Relaxed structures: amorphous SiO2/HfO2 with an oxide layer of 50% Cs and 50% Na

Each slab has the added oxide between SiO2 below and HfO2 above. Learned potentials melted, quenched and relaxed it. DFT then relaxed only its middle, for up to 12 steps.

A slab (Cs4Hf24Na4O100Si24), relaxed in r2SCAN:
156
Lattice="10.5 0 0 0 10.5 0 0 0 29" pbc="T T F"
O 0.84 8.941 5.037
O 9.098 7.178 5.28
O 3.725 9.862 5.3
O 5.346 7.885 5.356
O 8.989 4.465 5.542
O 6.382 10.398 5.491
O 1.665 0.791 5.604
O 8.192 1.866 5.697
O 4.191 5.452 5.733
Si 2.143 9.735 5.741
O 2.261 3.598 5.768
O 6.791 5.821 5.757
Si 9.937 8.491 5.816
Si 5.168 9.394 5.924
O 8.937 9.77 5.906
Si 8.383 5.905 6.026
Si 7.77 0.373 6.205
Si 5.375 6.476 6.155
Si 1.586 2.216 6.366
Si 9.028 3.075 6.394
O 0.037 2.566 6.572
Si 2.922 4.879 6.56
O 1.899 6.135 6.799
O 2.336 8.826 7.103
O 10.449 7.977 7.271
Si 1.474 7.513 7.579
O 5.347 9.317 7.553
O 8.534 5.994 7.651
O 7.542 0.557 7.8
O 2.355 1.893 7.753
O 5.153 6.781 7.752
O 8.458 3.424 7.892
O 3.437 4.273 7.991
Si 5.214 8.133 8.667
Si 2.932 2.97 8.806
Si 8.52 4.809 8.762
O 1.359 6.668 9.043
Si 8.189 0.377 9.267
O 10.017 4.763 9.328
O 3.785 8.349 9.429
O 4.331 2.429 9.478
O 8.34 9.288 9.541
O 9.802 0.758 9.559
O 7.237 4.826 9.715
O 1.923 3.927 9.838
Si 0.928 5.32 9.913
O 6.28 7.925 9.867
O 1.228 9.095 10.013
O 6.955 1.12 10.074
Si 5.556 1.887 10.48
Na 4.229 5.699 10.463
Si 0.443 10.453 10.504
Si 2.628 8.338 10.637
Si 7.683 8.288 10.621
O 1.765 0.96 10.769
O 8.647 7.009 10.889
O 4.675 0.807 11.315
Si 6.877 4.588 11.31
O 2.605 6.915 11.292
O 6.103 3.13 11.355
O 0.355 5.582 11.45
Si 3.086 0.543 11.727
O 3.053 9.431 11.812
O 5.93 5.668 11.93
Si 9.334 5.956 11.944
O 10.127 10.153 11.881
O 8.396 4.594 11.985
O 7.575 9.131 12.008
Cs 0.309 2.743 12.849
Si 8.776 9.994 12.855
O 2.916 1.37 13.062
O 8.168 0.857 13.34
Na 5.978 0.026 13.421
O 9.44 6.487 13.441
Na 5.656 6.136 14.067
O 9.211 9.014 14.064
Cs 2.151 6.891 14.202
Si 9.11 7.508 14.729
O 2.782 3.937 14.846
Hf 3.345 1.927 14.964
O 7.575 7.212 15.191
O 4.492 0.218 15.29
Cs 8.384 3.367 15.538
O 1.673 1.748 15.739
O 10.241 7.366 15.803
O 4.765 7.655 15.789
O 6.011 4.989 16.223
Hf 4.374 9.32 16.665
O 4.095 2.769 16.784
Hf 2.181 3.796 16.753
Hf 6.444 6.825 16.861
Cs 10.385 10.264 16.906
O 0.27 4.165 17.23
O 2.646 9.158 17.607
Na 10.384 6.406 17.746
O 6.066 8.917 17.733
Hf 5.379 3.879 17.827
O 2.847 5.406 17.812
O 6.851 2.597 17.918
O 8.088 6.474 17.955
O 1.931 2.373 18.301
O 5.586 5.825 18.672
O 9.542 1.72 19.009
Hf 0.185 3.344 19.044
O 4.228 0.142 19.395
O 4.129 3.725 19.51
O 9.054 4.342 19.527
Hf 2.607 9.145 19.626
Hf 7.784 2.263 19.657
Hf 7.524 5.733 19.701
Hf 3.367 5.84 19.664
O 4.24 7.9 19.731
Hf 5.85 9.246 19.696
Hf 3.172 1.932 19.753
O 1.767 7.336 20.038
O 6.846 0.5 20.148
O 1.747 0.448 20.209
O 6.684 3.946 20.229
O 1.614 4.12 20.242
O 6.913 7.621 20.244
O 2.898 2.248 21.838
O 8.146 2.259 21.83
O 8.15 5.745 21.83
O 2.9 5.754 21.837
O 8.144 9.247 21.829
O 2.896 9.25 21.838
O 0.372 2.252 22.024
O 5.62 2.252 22.025
O 0.375 5.753 22.029
O 5.623 5.751 22.023
O 0.37 9.252 22.024
O 5.619 9.252 22.026
Hf 1.489 0.502 22.32
Hf 6.736 0.502 22.313
Hf 1.492 4.002 22.321
Hf 6.743 4.002 22.316
Hf 1.491 7.503 22.322
Hf 6.739 7.502 22.312
Hf 4.158 2.25 23.42
Hf 9.405 2.251 23.414
Hf 4.16 5.75 23.418
Hf 9.404 5.749 23.416
Hf 4.154 9.25 23.421
Hf 9.403 9.25 23.413
O 0.053 0.501 23.842
O 2.863 0.5 23.792
O 5.306 0.501 23.845
O 8.113 0.503 23.778
O 0.057 4 23.844
O 2.869 4.003 23.79
O 5.31 4.001 23.843
O 8.116 4.003 23.791
O 0.055 7.503 23.846
O 2.866 7.503 23.794
O 5.308 7.5 23.842
O 8.114 7.499 23.782

A slab (Cs4Hf24Na4O100Si24), relaxed in r2SCAN:
156
Lattice="10.5 0 0 0 10.5 0 0 0 29" pbc="T T F"
O 9.739 0.756 5.014
O 1.187 9.284 5.144
O 9.006 8.667 5.342
O 8.738 3.546 5.441
O 8.251 6.157 5.425
Si 10.173 9.781 5.6
O 3.973 8.956 5.743
O 2.245 6.961 5.801
O 6.047 0.08 5.859
Si 9.345 2.083 5.924
O 3.972 4.904 5.95
O 5.645 2.652 5.95
O 6.487 8.022 6.012
Si 2.411 8.58 6.015
Si 8.047 7.609 6.139
Si 8.325 4.835 6.362
Si 5.438 9.182 6.418
O 3.032 2.526 6.468
O 0.265 2.458 6.59
Si 4.377 3.445 6.582
Si 6.451 1.424 6.662
Si 2.793 5.747 6.729
O 8.058 1.578 6.785
Si 1.647 2.975 7.223
O 1.712 4.614 7.201
O 6.914 4.845 7.209
O 10.213 9.863 7.221
O 9.506 5.06 7.475
O 2.159 9.079 7.551
O 8.411 7.379 7.748
O 3.34 6.514 8.041
O 4.755 3.789 8.142
O 0.404 7.352 8.144
O 5.422 9.258 8.061
O 5.941 1.275 8.195
Si 0.667 8.96 8.165
Si 9.608 6.411 8.373
Si 6.05 4.673 8.59
O 1.731 2.239 8.652
Si 5.206 0.149 9.045
O 3.601 0.08 9.217
O 5.516 6.042 9.32
Si 3.947 6.554 9.527
O 6.65 3.599 9.714
O 1.214 9.266 9.726
O 10.427 3.568 9.883
O 9.486 6.056 9.933
Si 0.84 2.238 10.003
O 3.743 8.091 10.063
Si 2.84 9.446 10.101
O 10.365 1.009 10.411
O 5.777 0.845 10.463
O 3.146 5.588 10.527
Si 6.075 2.484 10.829
Si 9.972 4.773 10.849
O 1.988 2.197 11.142
O 4.718 3.087 11.475
O 2.963 10.118 11.595
O 0.736 5.202 11.71
O 8.744 4.42 11.799
Na 0.162 8.054 11.791
Si 10.015 0.588 12.005
O 7.144 2.412 12.03
Si 2.302 5.651 11.956
O 9.207 9.763 12.141
Si 2.334 1.022 12.2
O 2.176 7.119 12.492
O 9.549 2 12.683
O 0.971 0.443 12.846
Si 8.393 3.145 12.796
O 2.932 4.446 12.859
Si 4.063 3.251 12.985
O 3.286 1.764 13.267
Cs 6.307 6.035 13.62
Na 2.974 8.714 13.612
Cs 6.58 10.398 13.766
O 5.03 3.512 14.177
O 8.298 3.668 14.266
O 4.73 8.423 14.778
Cs 0.758 3.001 15.181
Na 4.554 2.664 16.176
Na 7.446 3.011 16.162
O 6.18 1.145 16.272
O 2.96 6.476 16.402
Hf 4.546 7.678 16.502
O 6.128 6.504 16.616
Cs 9.637 6.234 16.699
O 1.144 4.294 17.889
O 4.744 9.303 17.864
Hf 6.291 0.566 18.044
O 8.203 1.8 17.983
O 4.492 4.201 18.036
O 7.695 4.454 18.036
O 4.18 1.432 18.145
O 0.912 1.671 18.052
Hf 2.716 5.482 18.143
O 7.999 9.739 18.094
O 0.863 9.664 18.184
Hf 6.082 5.555 18.428
Hf 9.696 0.58 18.563
Hf 2.502 0.524 18.672
O 4.308 6.76 18.683
O 1.774 6.889 19.104
O 9.531 7.403 19.252
O 6.227 1.991 19.57
Hf 8.014 3.201 19.601
Hf 0.859 3.267 19.63
O 6.516 7.207 19.565
Hf 4.413 2.956 19.693
Hf 0.731 8.33 19.691
Hf 4.677 8.417 19.708
Hf 7.991 8.521 19.703
O 9.726 1.944 19.981
O 2.563 1.88 20.069
O 2.731 4.417 20.09
O 9.706 4.418 20.145
O 2.817 9.522 20.058
O 6.178 9.738 20.133
O 6.125 4.43 20.185
O 9.645 9.82 20.203
O 0.928 3.292 21.804
O 4.453 3.293 21.806
O 7.941 3.29 21.809
O 0.943 8.543 21.802
O 4.463 8.544 21.799
O 7.953 8.542 21.804
O 0.944 0.571 21.995
O 4.448 0.572 21.993
O 7.947 0.572 22.002
O 0.945 5.818 22.002
O 4.451 5.819 22.003
O 7.947 5.821 22.008
Hf 2.696 4.712 22.286
Hf 6.198 4.707 22.295
Hf 9.693 4.706 22.293
Hf 2.697 9.961 22.279
Hf 6.199 9.957 22.283
Hf 9.694 9.957 22.285
Hf 0.94 2.044 23.387
Hf 4.445 2.042 23.387
Hf 7.943 2.043 23.395
Hf 0.949 7.295 23.388
Hf 4.454 7.297 23.387
Hf 7.951 7.297 23.394
O 2.694 0.902 23.805
O 6.19 0.897 23.81
O 9.695 0.897 23.812
O 2.687 3.342 23.754
O 6.192 3.34 23.772
O 9.686 3.34 23.77
O 2.7 6.156 23.811
O 6.198 6.152 23.819
O 9.702 6.15 23.816
O 2.704 8.595 23.751
O 6.204 8.594 23.762
O 9.699 8.593 23.765

A slab (Cs4Hf24Na4O100Si24), relaxed in r2SCAN:
156
Lattice="10.5 0 0 0 10.5 0 0 0 29" pbc="T T F"
O 0.157 7.94 5.131
O 8.508 2.124 5.163
O 2.84 7.321 5.213
O 8 7.351 5.174
O 0.565 1.267 5.318
O 2.162 9.77 5.327
O 5.884 2.443 5.403
O 5.411 6.386 5.378
O 3.276 1.653 5.534
O 7.429 4.682 5.531
O 9.048 9.944 5.529
Si 1.643 8.293 5.71
Si 9.534 1 5.796
Si 7.337 3.072 5.837
Si 6.974 6.236 5.85
Si 9.2 8.319 5.78
Si 1.981 0.748 5.943
Si 3.934 6.487 6.072
O 3.195 5.057 6.298
Si 4.66 1.943 6.353
O 4.979 0.571 7.168
O 1.437 8.235 7.307
O 9.583 1.3 7.4
O 7.467 2.858 7.445
O 4.41 3.12 7.442
O 9.196 7.953 7.383
O 7.012 6.582 7.451
O 4.149 7.168 7.514
O 1.915 0.639 7.588
Si 3.121 4.091 7.585
O 1.792 3.168 7.718
O 7.395 0.229 8.015
Si 8.22 1.629 8.203
Si 5.835 0.018 8.421
Si 8.152 7.243 8.411
Si 1.863 1.843 8.68
O 5.345 9.028 8.804
O 3.128 4.953 8.935
Si 1.395 8.277 8.89
Si 4.293 7.813 8.973
O 8.66 6.028 9.361
O 2.909 8.514 9.435
O 0.896 6.837 9.46
O 7.694 8.392 9.466
O 3.201 1.896 9.633
O 0.434 9.374 9.6
O 5.775 0.949 9.733
O 8.465 2.141 9.69
O 0.666 1.814 9.753
O 4.61 6.636 10.112
Si 3.619 5.329 10.413
Si 8.595 5.767 10.971
O 4.178 3.945 11.09
Si 0.958 6.572 11.068
Si 7.694 8.594 11.08
Si 3.553 2.406 11.161
Si 8.375 2.696 11.205
Si 0.166 9.365 11.219
Si 6.043 0.779 11.312
O 7.99 4.287 11.272
Si 0.708 1.77 11.388
O 2.372 5.825 11.354
O 10.136 5.754 11.511
O 9.078 9.299 11.524
O 7.723 7.026 11.623
O 6.508 9.675 11.55
O 0.917 8.035 11.802
O 0.716 0.222 11.854
O 4.612 1.363 11.876
O 7.213 1.763 11.869
O 2.092 2.461 11.896
O 9.836 2.481 11.883
Cs 4.003 8.183 13.516
O 2.385 10.31 14.504
Cs 5.719 4.75 15.033
Cs 9.252 0.012 15.199
Cs 5.619 0.431 15.406
O 3.708 2.615 15.357
Hf 2.232 1.417 15.588
O 7.489 2.445 15.799
Na 1.964 8.57 15.812
O 0.438 2.194 15.932
O 7.592 7.493 16.022
O 3.877 7.257 16.103
Na 9.192 5.751 16.188
Na 2.365 5.345 16.305
O 0.625 6.89 16.434
O 2.158 0.851 17.493
Hf 7.574 2.711 17.657
O 5.956 4.008 17.714
O 5.691 9.165 17.737
O 2.022 3.682 17.816
O 9.408 3.9 17.76
Hf 7.503 7.987 17.829
O 9.388 9.101 17.805
Na 4.139 2.479 17.936
Hf 0.465 2.347 17.984
Hf 4.187 7.708 17.967
O 2.257 8.607 18.042
O 9.09 1.345 18.203
Hf 0.357 7.631 18.187
O 6.384 1.281 18.375
O 8.909 6.632 18.528
O 3.683 5.926 18.739
O 6.072 6.768 18.662
Hf 2.334 10.257 19.35
Hf 5.639 4.949 19.377
O 0.762 6.07 19.372
O 0.674 0.947 19.53
O 3.937 0.876 19.514
Hf 2.289 4.699 19.471
Hf 9.42 4.947 19.468
Hf 5.626 10.33 19.453
Hf 9.427 10.3 19.457
O 7.559 9.316 19.827
O 0.464 3.593 19.929
O 7.55 4.041 19.853
O 4.066 8.852 19.896
O 0.467 8.951 19.936
O 4.065 3.742 19.977
O 2.287 4.919 21.58
O 5.784 4.925 21.578
O 9.285 4.92 21.575
O 2.288 10.167 21.579
O 5.785 10.174 21.576
O 9.282 10.17 21.576
O 2.285 2.39 21.772
O 5.784 2.397 21.77
O 9.286 2.393 21.772
O 2.285 7.64 21.773
O 5.785 7.647 21.776
O 9.285 7.642 21.767
Hf 0.536 3.507 22.061
Hf 4.034 3.51 22.061
Hf 7.535 3.511 22.058
Hf 0.535 8.756 22.058
Hf 4.033 8.759 22.063
Hf 7.536 8.761 22.059
Hf 2.284 0.92 23.163
Hf 5.784 0.924 23.16
Hf 9.283 0.922 23.161
Hf 2.284 6.17 23.165
Hf 5.784 6.174 23.164
Hf 9.284 6.173 23.159
O 0.535 4.877 23.532
O 4.036 4.878 23.536
O 7.535 4.879 23.532
O 0.533 10.126 23.53
O 4.036 10.128 23.536
O 7.535 10.129 23.534
O 0.534 2.068 23.59
O 4.034 2.07 23.587
O 7.534 2.071 23.585
O 0.532 7.319 23.587
O 4.032 7.32 23.591
O 7.538 7.321 23.586

A slab (Cs4Hf24Na4O100Si24), relaxed in r2SCAN:
156
Lattice="10.5 0 0 0 10.5 0 0 0 30" pbc="T T F"
O 2.934 7.616 5.406
O 2.021 5.082 5.559
O 2.283 10.496 5.774
O 10.009 3.853 5.925
O 4.697 5.555 5.964
Si 3.159 6.142 6.09
O 1.854 2.555 6.179
O 7.084 4.106 6.18
Si 2.674 8.983 6.288
Si 1.091 3.98 6.358
O 6.705 0.15 6.538
O 4.266 1.364 6.745
O 9.384 10.019 6.735
Si 2.622 1.268 6.758
Si 8.585 3.684 6.771
Si 6.032 5.204 6.854
O 4.204 9.258 6.865
Si 5.177 0.056 7.145
O 8.49 2.088 7.115
O 6.965 6.523 7.107
O 1.292 8.655 7.119
Si 8.154 0.487 7.266
O 9.471 7.399 7.338
Si 10.236 8.835 7.53
O 2.877 6.383 7.677
O 1.141 4.42 7.924
O 8.774 4.814 7.952
Si 8.352 6.4 7.97
O 2.164 1.002 8.317
O 5.543 4.683 8.328
Si 2.068 5.465 8.74
O 5.476 10.496 8.708
O 8.065 0.122 8.844
O 10.206 9.215 9.111
O 8.164 6.818 9.493
O 0.963 6.254 9.596
O 3.254 4.876 9.652
Si 4.837 5.247 9.726
O 5.198 6.838 9.87
O 3.309 8.925 9.917
Si 2.261 1.117 9.967
Si 4.554 9.987 9.966
Si 9.161 10.136 9.972
O 3.851 0.916 10.397
O 1.667 2.565 10.407
Cs 7.967 3.546 10.547
O 1.477 10.421 10.747
O 9.486 0.942 10.855
Si 8.483 7.429 10.954
O 8.68 9.021 11.026
O 5.551 9.217 11.04
O 5.323 4.571 11.106
Si 0.773 6.344 11.201
Si 5.593 7.58 11.286
Si 2.337 9.109 11.319
O 9.69 6.54 11.579
O 1.503 7.714 11.602
O 7.115 7.291 11.747
O 1.254 4.905 11.813
Si 1.446 3.262 11.883
Si 9.639 1.258 12.505
O 0.039 2.693 12.483
O 4.854 6.753 12.479
O 3.166 9.408 12.598
O 2.749 2.802 12.71
Si 5.516 5.198 12.691
Na 4.909 0.038 12.948
O 8.122 1.824 12.886
O 5.537 2.349 12.946
O 7.011 5.013 13.085
O 10.16 0.151 13.447
Si 4.118 2.894 13.606
O 4.381 4.513 13.689
Si 6.876 2.015 13.933
Na 9.045 4.479 14.091
O 6.373 0.621 14.587
Cs 8.205 8.697 14.714
Cs 2.617 7.501 14.837
O 3.877 2.06 14.95
O 7.296 3.101 15.044
O 0.858 4.743 15.466
Cs 0.878 1.55 15.755
Na 3.25 4.187 16.091
Hf 5.064 0.632 16.237
O 4.082 9.446 16.407
O 9.923 7.299 16.483
O 5.481 5.183 16.723
Hf 6.946 3.814 16.942
Hf 0.04 5.439 17.042
O 5.515 2.405 17.121
O 6.528 10.107 17.171
O 8.709 4.66 17.418
O 9.794 10.196 17.355
O 8.142 2.166 17.794
Hf 10.365 8.417 18.102
O 3.535 7.348 18.238
Hf 8.108 0.177 18.323
O 4.199 0.61 18.322
O 0.58 3.844 18.363
O 3.409 4.025 18.363
O 1.04 6.627 18.36
Hf 4.728 9.072 18.384
Hf 4.804 5.749 18.519
O 6.069 7.411 18.59
Hf 4.644 2.482 18.975
O 6.149 4.201 19.141
O 8.708 8.568 19.147
Hf 9.382 3.144 19.194
O 1.273 8.958 19.437
O 6.591 9.945 19.705
Hf 1.907 4.021 20.036
Hf 2.226 7.294 19.978
O 8.653 1.161 20.055
Na 1.669 0.517 20.182
Hf 7.09 7.957 20.215
O 3.613 5.616 20.293
O 3.189 2.353 20.371
O 8.733 4.583 20.419
O 4.131 8.716 20.358
O 0.342 2.55 20.492
O 5.815 2.136 20.592
O 0.929 5.659 20.734
Hf 6.909 4.172 21.266
O 6.183 6.228 21.253
Hf 7.012 0.675 21.411
O 8.528 7.442 21.636
O 2.958 0.202 21.943
O 6.485 8.894 21.945
O 0.469 0.177 22.067
O 7.823 2.593 22.117
O 2.593 4.058 22.068
O 2.812 7.318 22.083
Hf 4.169 2.066 22.205
Hf 9.808 5.746 22.323
O 0.354 7.536 22.321
Hf 9.775 1.923 22.357
O 5.218 3.884 22.358
Hf 4.112 5.679 22.383
Hf 4.4 9.103 22.392
O 5.396 0.527 22.63
O 10.464 3.842 22.562
O 8.468 0.339 22.726
Hf 9.471 9.046 22.728
O 7.899 5.258 23.102
Hf 7.026 7.122 23.181
O 5.03 7.269 23.443
Hf 1.776 0.276 23.656
Hf 1.6 3.891 23.762
Hf 1.715 7.429 23.782
O 2.988 2.107 23.868
O 0.484 1.926 24.05
O 3.069 9.154 24.022
O 2.981 5.533 24.091
O 0.505 5.716 24.103
O 8.301 8.249 24.133
O 0.542 9.186 24.206

A slab (Cs4Hf24Na4O100Si24), relaxed in r2SCAN:
156
Lattice="10.5 0 0 0 10.5 0 0 0 29" pbc="T T F"
O 0.076 7.246 5.014
O 2.615 6.814 5.19
O 7.717 6.801 5.543
O 3.907 4.44 5.595
O 5.443 2.107 5.681
O 6.523 4.466 5.732
O 1.752 9.341 5.656
O 3.986 0.092 5.84
O 5.176 6.732 5.832
Si 1.427 7.761 5.766
Si 9.23 7.217 5.943
Si 3.738 6.014 6.023
O 6.92 10.473 6.026
O 9.103 8.836 6.129
Si 5.208 3.607 6.158
Si 6.545 5.991 6.299
Si 5.449 0.635 6.36
Si 2.524 10.424 6.588
O 1.488 1.186 6.814
Si 8.323 10.082 6.797
O 9.348 0.839 6.999
O 10.342 3.313 7.028
O 9.539 5.99 6.987
O 1.266 7.563 7.382
Si 0.108 1.765 7.508
O 3.376 6.123 7.608
O 5.057 3.62 7.774
Si 10.142 4.735 7.808
O 5.37 0.556 7.98
O 6.45 5.825 7.95
O 2.964 9.984 8.107
O 7.96 9.428 8.223
O 1.083 5.178 8.419
Si 2.001 6.512 8.379
Si 5.653 4.68 8.837
Si 4.172 0.146 8.985
O 0.1 1.632 9.131
O 9.235 4.444 9.129
O 2.47 7.219 9.714
O 3.847 1.449 9.835
O 1.866 3.2 9.786
O 6.613 3.855 9.844
O 4.487 5.197 9.871
Si 7.968 9.449 9.882
O 4.571 9.48 9.948
Na 1.028 10.111 10.054
O 7.739 0.508 10.292
O 10.176 6.481 10.447
O 9.502 8.972 10.44
Si 0.478 2.478 10.591
Si 9.582 4.994 10.626
O 6.812 8.576 10.642
Si 2.864 2.354 10.69
O 0.17 4.021 11.32
Si 2.772 7.289 11.287
Si 5.344 9.084 11.329
O 1.658 1.508 11.428
O 9.677 1.848 11.424
Si 6.939 4.021 11.42
Si 4.213 4.797 11.426
Si 10.183 7.793 11.407
O 8.242 4.963 11.541
Si 8.208 1.263 11.65
O 3.722 3.277 11.703
O 4.197 7.889 11.731
O 1.358 8.058 11.729
O 2.969 5.762 11.938
O 7.238 2.552 12.047
O 5.683 4.798 12.161
O 5.393 10.081 12.517
O 9.475 7.448 12.744
O 8.269 0.227 12.85
Na 1.079 5.49 13.465
Na 9.394 3.258 14.028
O 10.477 9.686 14.113
Cs 2.734 9.923 14.137
Si 9.011 10.342 14.272
O 9.591 5.533 14.636
Hf 9.898 7.699 14.762
O 8.195 9.118 14.942
O 8.975 1.245 15.085
Cs 5.934 1.037 15.161
O 1.375 7.323 15.208
Cs 6.046 6.935 15.388
O 10.316 3.378 16.25
Cs 2.532 2.943 16.365
O 9.2 7.244 16.494
Hf 9.336 5.19 16.585
O 3.716 8.571 16.601
O 7.848 3.562 16.934
Hf 9.227 1.902 17.04
Hf 2.268 7.256 17.037
O 3.412 5.634 17.206
Na 8.31 9.038 17.282
O 7.62 0.603 17.498
O 0.512 5.685 17.638
O 0.164 0.571 17.653
O 4.08 0.577 17.819
O 7.576 5.784 17.87
O 6.342 8.312 18.405
Hf 4.521 9.12 18.408
O 1.057 8.186 18.494
O 3.525 3.403 18.941
Hf 7.407 3.961 18.902
O 3.571 7.517 18.979
O 8.714 2.449 19.082
Hf 3.779 5.426 19.18
Hf 0.48 10.003 19.226
O 6.039 2.477 19.288
Hf 7.398 0.873 19.416
Hf 0.179 6.455 19.434
O 9.15 7.827 19.443
Hf 4.098 1.624 19.473
Hf 7.407 6.977 19.459
O 5.814 5.303 19.817
O 2.261 0.104 19.884
O 8.978 5.212 19.89
O 5.535 10.451 19.92
O 1.955 5.447 19.962
O 9.114 10.398 19.963
O 0.378 1.279 21.588
O 3.869 1.278 21.587
O 7.375 1.274 21.585
O 0.381 6.526 21.569
O 3.864 6.526 21.57
O 7.374 6.52 21.567
O 0.376 3.996 21.78
O 3.876 3.997 21.781
O 7.376 3.992 21.771
O 7.376 9.246 21.764
O 0.379 9.25 21.77
O 3.874 9.251 21.77
Hf 2.126 5.114 22.059
Hf 5.627 5.108 22.054
Hf 9.126 5.107 22.054
Hf 2.126 10.37 22.068
Hf 5.626 10.364 22.063
Hf 9.128 10.364 22.063
Hf 0.376 2.527 23.175
Hf 3.876 2.527 23.174
Hf 7.376 2.525 23.171
Hf 0.378 7.774 23.155
Hf 3.874 7.775 23.156
Hf 7.376 7.772 23.15
O 5.626 1.229 23.54
O 9.126 1.227 23.543
O 2.125 6.481 23.534
O 5.624 6.479 23.521
O 9.127 6.477 23.522
O 2.125 1.231 23.55
O 2.126 3.676 23.593
O 5.629 3.673 23.593
O 9.123 3.672 23.592
O 2.126 8.924 23.587
O 5.628 8.92 23.582
O 9.125 8.917 23.58

A slab (Cs4Hf24Na4O100Si24), relaxed in r2SCAN:
156
Lattice="10.5 0 0 0 10.5 0 0 0 29" pbc="T T F"
O 3.533 9.895 5.111
O 1.272 0.677 5.2
O 3.287 2.171 5.167
O 3.229 7.18 5.46
O 9.991 2.781 5.554
Si 2.821 0.724 5.714
O 2.45 4.68 5.677
O 9.232 0.253 5.903
O 5.011 3.895 5.854
Si 0.002 1.269 5.961
O 7.404 2.807 6.01
Si 3.462 3.5 6.074
Si 3.416 8.642 6.141
Si 2.376 6.126 6.372
Si 8.826 3.444 6.481
O 0.836 6.633 6.534
O 8.62 5.064 6.58
Si 6.089 3.212 6.858
O 1.993 8.897 6.937
O 7.237 9.408 7.028
O 4.726 8.61 7.074
Si 8.752 9.887 7.202
O 3.221 0.674 7.32
O 6.768 6.92 7.274
O 9.786 8.64 7.375
O 0.48 1.343 7.52
Si 0.744 7.982 7.464
O 5.498 1.942 7.68
O 3.233 3.182 7.673
Si 7.53 5.58 7.696
Si 6.188 8.374 7.692
O 6.457 4.384 7.909
O 3.021 6.167 7.886
O 9.069 2.975 8.024
Si 3.953 1.817 8.222
O 8.807 0.345 8.522
Si 9.789 1.639 8.581
O 1.107 7.662 8.998
O 8.276 5.691 9.148
Si 2.526 6.918 9.275
O 6.094 8.667 9.282
O 3.964 1.747 9.8
O 3.637 7.954 9.754
Na 3.762 4.171 10.036
O 10.2 1.77 10.108
O 2.276 5.826 10.384
Si 4.966 8.542 10.461
Si 8.668 5.255 10.689
O 10.2 5.728 10.938
O 8.697 3.669 11.059
O 4.482 9.982 11.058
Si 4.13 1.048 11.296
Si 9.341 2.23 11.43
O 5.17 4.949 11.4
O 1.562 3.786 11.47
Si 1.194 5.404 11.564
O 5.561 7.63 11.624
O 8.081 1.249 11.744
O 7.639 6.02 11.681
O 2.649 1.332 11.903
O 5.368 1.757 12.074
Si 6.01 6.052 12.146
Cs 8.634 8.726 12.351
Si 1.64 2.536 12.535
O 0.013 2.067 12.57
Si 6.817 1.314 12.856
O 1.412 6.157 12.915
Na 4.506 3.908 13.424
O 6.6 10.434 13.571
O 5.803 6.082 13.725
O 7.314 2.572 13.797
O 2.181 2.913 13.942
Cs 3.475 7.877 13.887
Cs 0.372 4.899 15.313
Cs 0.378 0.982 15.521
O 5.517 2.743 15.504
Si 7.194 2.69 15.454
Na 5.899 10.401 15.789
Na 5.877 5.55 15.879
O 7.804 4.08 16.019
O 7.784 1.317 16.093
O 3.395 1.251 16.185
O 3.407 4.157 16.189
Si 4.097 2.699 16.297
O 1.72 6.259 17.849
O 6.955 6.272 17.821
O 6.943 9.634 17.821
O 1.717 9.654 17.847
O 4.386 2.693 17.943
O 9.539 2.697 17.91
O 4.217 6.312 17.924
O 9.445 6.255 17.899
O 4.214 9.599 17.924
O 9.44 9.665 17.901
O 1.841 2.701 17.991
O 7.03 2.715 18.097
Hf 2.905 0.852 18.235
Hf 8.131 0.951 18.176
Hf 8.147 4.452 18.155
Hf 2.898 4.556 18.222
Hf 8.142 7.956 18.325
Hf 2.876 7.957 18.377
Hf 0.334 2.705 19.436
Hf 0.274 6.195 19.434
Hf 5.573 6.22 19.434
Hf 0.273 9.716 19.434
Hf 5.568 9.689 19.434
Hf 5.646 2.714 19.532
O 1.412 0.904 19.664
O 6.689 0.888 19.669
O 1.412 4.505 19.66
O 6.7 4.53 19.666
O 1.411 7.955 19.745
O 6.696 7.955 19.74
O 4.158 0.941 19.866
O 9.398 0.939 19.876
O 4.161 4.465 19.857
O 9.397 4.47 19.864
O 4.149 7.957 19.939
O 9.384 7.956 19.916
O 0.045 2.7 21.589
O 5.293 2.705 21.572
O 0.045 6.202 21.589
O 5.294 6.207 21.569
O 0.043 9.698 21.586
O 5.292 9.708 21.572
O 2.767 2.705 21.77
O 8.019 2.708 21.777
O 2.764 6.205 21.766
O 8.021 6.21 21.778
O 2.765 9.702 21.767
O 8.017 9.711 21.779
Hf 3.884 0.955 22.053
Hf 9.135 0.958 22.073
Hf 3.883 4.457 22.053
Hf 9.136 4.458 22.073
Hf 3.883 7.955 22.051
Hf 9.135 7.961 22.072
Hf 1.304 2.702 23.168
Hf 6.545 2.709 23.16
Hf 1.303 6.203 23.168
Hf 6.545 6.21 23.157
Hf 1.303 9.701 23.166
Hf 6.544 9.71 23.161
O 0.012 0.952 23.541
O 5.254 0.961 23.529
O 0.008 4.45 23.546
O 5.252 4.462 23.527
O 0.008 7.958 23.545
O 5.253 7.959 23.525
O 2.454 0.951 23.585
O 7.695 0.961 23.595
O 2.451 4.456 23.585
O 7.693 4.46 23.59
O 2.452 7.95 23.585
O 7.692 7.961 23.591
